Relaxed structures: Si0.5625Ge0.4375/Si0.4375Ge0.5625 on Si(001)

Each layer is strained to the substrate's lattice, and an alloy is one quasirandom cell.

A superlattice of the two layers (Ge46Si50), relaxed in r2SCAN:
96
Lattice="7.682 0 0 0 7.682 0 0 0 33.6372" pbc="T T T"
Si 3.845 0.01 0.729
Ge 0.014 3.845 0.688
Ge 3.828 3.831 0.707
Si 7.678 7.678 0.706
Si 5.767 0.003 2.082
Si 1.914 3.864 2.107
Si 1.916 7.661 2.059
Ge 5.768 3.838 2.152
Ge 1.92 1.907 3.473
Si 5.765 1.872 3.507
Si 1.896 5.777 3.454
Si 5.787 5.809 3.48
Si 0.004 5.799 4.843
Ge 3.839 5.801 4.847
Si 3.857 1.883 4.869
Si 7.668 1.884 4.871
Ge 3.851 3.818 6.248
Ge 7.675 3.848 6.219
Si 0.021 7.675 6.247
Si 3.821 0.022 6.274
Si 1.914 7.665 7.627
Ge 5.769 0.004 7.654
Ge 5.772 3.837 7.713
Ge 1.914 3.859 7.682
Si 1.921 5.806 9.041
Ge 1.89 1.873 9.069
Si 5.789 1.903 9.097
Si 5.762 5.779 9.07
Ge 3.859 1.883 10.487
Si 7.664 1.883 10.484
Ge 0.004 5.804 10.454
Ge 3.837 5.803 10.457
Si 7.674 0.022 11.892
Ge 0.023 3.821 11.858
Ge 3.816 3.85 11.893
Si 3.847 7.675 11.919
Si 1.912 7.669 13.242
Si 5.769 0.004 13.272
Ge 5.773 3.838 13.315
Si 1.907 3.857 13.296
Si 1.883 5.78 14.631
Ge 1.92 1.904 14.669
Si 5.762 1.884 14.684
Si 5.797 5.797 14.655
Si 0.002 5.8 16.033
Ge 3.838 5.776 16.001
Si 3.864 1.908 16.051
Si 7.659 1.883 16.056
Ge 3.844 3.83 17.44
Ge 7.678 3.843 17.402
Si 7.662 7.679 17.439
Ge 3.863 0.014 17.472
Ge 1.906 3.858 18.879
Ge 5.776 3.861 18.884
Ge 1.884 7.668 18.864
Si 5.797 7.661 18.851
Ge 1.911 1.915 20.324
Ge 5.773 1.879 20.288
Si 1.886 5.769 20.281
Si 5.798 5.798 20.257
Ge 3.848 5.773 21.629
Si 3.851 1.907 21.689
Si 7.673 1.888 21.718
Si 7.676 5.795 21.657
Ge 7.651 3.856 23.049
Ge 3.841 0.012 23.108
Ge 3.873 3.826 23.079
Si 7.681 7.666 23.08
Ge 1.908 3.86 24.498
Si 5.776 3.863 24.496
Si 1.887 7.657 24.471
Si 5.793 7.659 24.471
Si 5.771 5.769 25.844
Ge 1.88 1.878 25.901
Ge 5.8 1.913 25.869
Si 1.91 5.796 25.871
Ge 3.848 5.774 27.243
Ge 3.849 1.909 27.302
Si 7.671 1.889 27.331
Ge 7.673 5.795 27.275
Si 7.65 0.012 28.717
Ge 0 3.827 28.695
Ge 3.84 3.858 28.718
Ge 3.874 7.664 28.745
Ge 1.886 7.659 30.125
Si 5.795 7.659 30.139
Ge 1.91 3.866 30.168
Ge 5.771 3.862 30.165
Si 5.799 5.795 31.545
Ge 1.921 1.904 31.589
Ge 5.762 1.882 31.573
Si 1.885 5.781 31.566
Ge 3.848 5.8 32.917
Si 7.677 5.793 32.941
Si 3.844 1.885 32.981
Si 7.681 1.889 32.976
